Relaxed structures from a DFT study of one Ru atom on free-standing monolayer 1H-WS2 with a vacancy of one W and three of its S neighbours (cut from the upper face)

They can include metastable forms and reference structures, such as a clean host or a free molecule. Learned potentials proposed many of the starting structures, and made any amorphous part.

A slab (RuS51W26, net moment 2 μB), relaxed in r2SCAN+rVV10:
78
Lattice="14.2655 8.2362 0 -14.2655 8.2362 0 0 0 17" pbc="T T F"
S -3.21 1.853 6.873
S 1.603 4.56 6.941
S -1.61 4.659 6.861
S 9.424 7.3 6.86
S -11.106 10.044 6.949
S -3.148 12.804 6.941
S 0.013 12.832 6.95
S 0.023 1.706 7.043
S -7.949 4.589 7.037
S -4.786 4.565 6.999
S 4.747 4.568 6.988
S -9.533 7.317 6.993
S -6.347 7.313 7.009
S -3.191 7.344 6.985
S 0.002 7.346 6.973
S 3.164 7.324 6.993
S 6.309 7.327 6.985
S -7.935 10.062 6.998
S -4.761 10.069 6.993
S -1.583 10.077 6.988
S 1.584 10.077 6.999
S 4.758 10.076 7.009
S 7.919 10.098 6.999
S -6.361 12.797 6.973
S 3.162 12.834 6.993
S -1.467 15.598 7.042
W -1.56 2.841 8.378
W 11.023 8.166 8.377
W -4.716 2.722 8.539
W 1.566 2.74 8.468
W -3.173 5.492 8.524
W -0.009 5.475 8.496
W 3.152 5.482 8.546
W 6.331 5.493 8.543
W 9.519 5.506 8.496
W -1.592 8.242 8.543
W 7.922 8.238 8.524
W -11.073 8.291 8.541
W -3.172 11.001 8.546
W -1.59 13.747 8.468
W 1.549 13.68 8.542
W 4.732 2.744 8.551
W -9.554 5.516 8.583
W -6.343 5.491 8.583
W -7.931 8.233 8.563
W -4.763 8.245 8.565
W 1.58 8.241 8.552
W 4.743 8.239 8.565
W -6.347 10.983 8.552
W -0.011 11.002 8.551
W 3.17 10.988 8.563
W 6.338 10.984 8.582
Ru 13.5 8.675 8.824
S -13.121 7.576 9.195
S -2.891 1.668 10.006
S -1.565 4.536 10.046
S 9.554 7.323 10.046
S 3.072 1.836 10.114
S -4.723 4.544 10.113
S 1.529 4.523 10.075
S -7.947 4.588 10.14
S 4.743 4.575 10.11
S 7.942 4.595 10.088
S -6.343 7.328 10.138
S -3.168 7.312 10.108
S -0.009 7.296 10.088
S 3.151 7.307 10.119
S 6.348 7.323 10.108
S -9.564 7.373 10.134
S -7.941 10.074 10.115
S -4.753 10.089 10.119
S -1.59 10.077 10.11
S 1.57 10.076 10.115
S 4.747 10.065 10.138
S 7.968 10.053 10.113
S 3.098 12.831 10.134
S -3.153 12.886 10.075
S -0.055 12.894 10.114

A slab (RuS51W26), relaxed in r2SCAN+rVV10:
78
Lattice="14.2655 8.2362 0 -14.2655 8.2362 0 0 0 17" pbc="T T F"
Ru -1.405 0.812 6.512
S -3.312 1.912 7.093
S -1.595 4.688 7.165
S 9.408 7.273 7.165
S -4.799 4.602 7.316
S 1.672 4.633 7.26
S 4.774 4.578 7.339
S -3.187 7.34 7.328
S 3.193 7.348 7.341
S 6.315 7.326 7.327
S 0.018 7.355 7.312
S -11.026 10.039 7.284
S -4.767 10.033 7.341
S -1.578 10.048 7.339
S -7.912 10.056 7.347
S 1.6 10.06 7.347
S 7.88 10.091 7.316
S -3.177 12.707 7.26
S -6.362 12.779 7.312
S 0.058 12.765 7.284
S -7.958 4.594 7.372
S -9.546 7.321 7.352
S -6.358 7.315 7.356
S 4.751 10.084 7.356
S 3.152 12.842 7.351
S -1.461 15.42 7.547
S 0.181 1.789 7.55
W -1.571 2.848 8.589
W 11.013 8.172 8.588
W -4.761 2.748 8.842
W 1.711 2.841 8.804
W 0.015 5.486 8.819
W -1.605 13.57 8.803
W -4.744 13.716 8.819
W -9.555 5.516 8.924
W -6.351 5.493 8.919
W -3.159 5.487 8.853
W 3.191 5.52 8.9
W 6.35 5.495 8.89
W -7.934 8.235 8.914
W -4.765 8.221 8.916
W -1.584 8.225 8.89
W 1.598 8.235 8.905
W 7.933 8.228 8.853
W -11.107 8.284 8.898
W 4.763 8.251 8.916
W -3.186 10.949 8.899
W -9.495 10.982 8.901
W -6.333 10.97 8.905
W 0.007 10.968 8.901
W 3.167 10.989 8.914
W 6.333 10.989 8.918
W 1.537 13.713 8.898
S -13.166 7.601 9.637
S -2.968 1.713 10.183
S -1.536 4.476 10.339
S 9.621 7.328 10.338
S -4.718 4.544 10.435
S 1.562 4.577 10.426
S 7.962 4.596 10.431
S 0.001 7.279 10.431
S 7.971 10.049 10.434
S -3.183 12.831 10.426
S 3.116 1.844 10.459
S -7.947 4.588 10.482
S 4.773 4.583 10.464
S -6.351 7.313 10.488
S -3.158 7.282 10.454
S 3.18 7.329 10.48
S 6.38 7.329 10.453
S -9.581 7.374 10.473
S -1.582 10.047 10.463
S -7.921 10.072 10.474
S -4.757 10.053 10.48
S 1.582 10.06 10.474
S 4.756 10.079 10.488
S 3.089 12.846 10.473
S -0.04 12.852 10.459

A slab (RuS51W26), relaxed in r2SCAN+rVV10:
78
Lattice="14.2655 8.2362 0 -14.2655 8.2362 0 0 0 17" pbc="T T F"
S 0.046 1.728 6.88
S -3.158 1.823 6.869
S -1.594 4.566 6.887
S 1.608 4.55 6.903
S 0.006 7.333 6.936
S 9.514 7.333 6.887
S -6.348 12.8 6.936
S -3.137 12.804 6.903
S -1.474 15.567 6.879
S -7.947 4.588 7.018
S -4.765 4.558 6.981
S 4.749 4.556 6.952
S -9.584 7.308 7.007
S -6.361 7.306 6.993
S -3.178 7.313 6.96
S 3.178 7.328 6.96
S 6.342 7.331 6.96
S -11.138 9.98 6.951
S -7.946 10.047 6.969
S -4.758 10.055 6.96
S -1.571 10.081 6.952
S 1.591 10.094 6.969
S 4.758 10.092 6.993
S 7.935 10.083 6.981
S 0.053 12.891 6.95
S 3.144 12.882 7.007
W -1.494 2.693 8.382
W 1.518 2.712 8.428
W 11.186 8.183 8.381
W -1.59 13.802 8.428
W -4.702 2.714 8.523
W 4.72 2.728 8.517
W -3.155 5.462 8.509
W 0.004 5.46 8.461
W 3.163 5.474 8.504
W 6.342 5.486 8.507
W -7.955 8.232 8.547
W -4.756 8.231 8.533
W -1.58 8.237 8.507
W 1.584 8.242 8.515
W 4.758 8.239 8.533
W 7.957 8.237 8.509
Ru 14.015 8.379 8.502
W -6.345 10.979 8.515
W -3.16 10.996 8.504
W -0.003 11.02 8.517
W 3.158 11.009 8.547
W -4.727 13.738 8.461
W -9.547 5.512 8.583
W -6.336 5.481 8.562
W -11.166 8.224 8.571
W 6.35 10.982 8.562
W 1.56 13.794 8.57
S -12.951 7.477 9.935
S -2.951 1.703 9.991
S -1.523 4.469 10.009
S 1.536 4.506 10.028
S 9.633 7.32 10.009
S -3.134 12.89 10.028
S 3.057 1.835 10.073
S -4.711 4.54 10.096
S -7.929 4.578 10.128
S 4.746 4.566 10.07
S 7.955 4.593 10.051
S -6.343 7.327 10.109
S -3.151 7.301 10.076
S -0.001 7.286 10.05
S 3.16 7.305 10.078
S 6.367 7.314 10.076
S -9.57 7.366 10.131
S 7.978 10.045 10.096
S -7.947 10.079 10.086
S -4.747 10.083 10.078
S -1.581 10.078 10.07
S 1.562 10.079 10.086
S 4.748 10.066 10.109
S 3.101 12.841 10.131
S -0.061 12.907 10.073
